Relaxed point defects in TmAl (Cmcm)

Each is one defect in a periodic cell, named by the atoms that it adds and removes. Nearby atoms may have rearranged, and its site needn't be the most stable one. Unless it was free, the lattice is the bulk crystal's, which may come from another functional.

One Al vacancy (Al23Tm24, net moment 9.1 μB), relaxed in r2SCAN+rVV10:
47
Lattice="-10.9611 0 0 5.4806 5.7279 8.7704 0 22.9117 17.5408" pbc="T T T"
Tm -5.481 3.94 3.449
Al 0 4.99 5.395
Al -7.419 5.007 5.481
Al -3.542 5.007 5.481
Tm 0 9.668 7.514
Al 0 6.537 7.634
Al -7.464 6.533 7.69
Al -3.497 6.533 7.69
Tm -7.286 9.797 7.87
Tm -3.676 9.797 7.87
Tm -5.481 7.325 9.867
Tm -1.772 7.621 9.867
Tm 1.772 7.621 9.867
Al -1.531 10.749 9.867
Al 1.531 10.749 9.867
Tm -3.676 9.797 11.864
Tm 3.676 9.797 11.864
Tm -5.481 15.501 12.021
Al -5.481 12.328 12.057
Al -1.702 12.286 12.093
Al 1.702 12.286 12.093
Tm -9.216 15.408 12.096
Tm -1.745 15.408 12.096
Tm -3.659 13.319 14.207
Tm 3.659 13.319 14.207
Al 0 16.446 14.339
Al -7.419 16.463 14.252
Al -3.542 16.463 14.252
Tm 0 13.282 14.417
Al -7.182 18.014 16.411
Al -3.779 18.014 16.411
Al 0 18.056 16.446
Tm -7.226 21.136 16.407
Tm -3.735 21.136 16.407
Tm 0 21.229 16.483
Tm -1.867 18.92 18.637
Tm 1.867 18.92 18.637
Tm -5.481 19.132 18.637
Al -2.008 22.121 18.637
Al 2.008 22.121 18.637
Al -5.481 22.231 18.637
Al -1.984 23.717 20.813
Al 1.984 23.717 20.813
Al -5.481 23.721 20.869
Tm 0 24.738 22.857
Tm -3.659 24.775 23.067
Tm 3.659 24.775 23.067
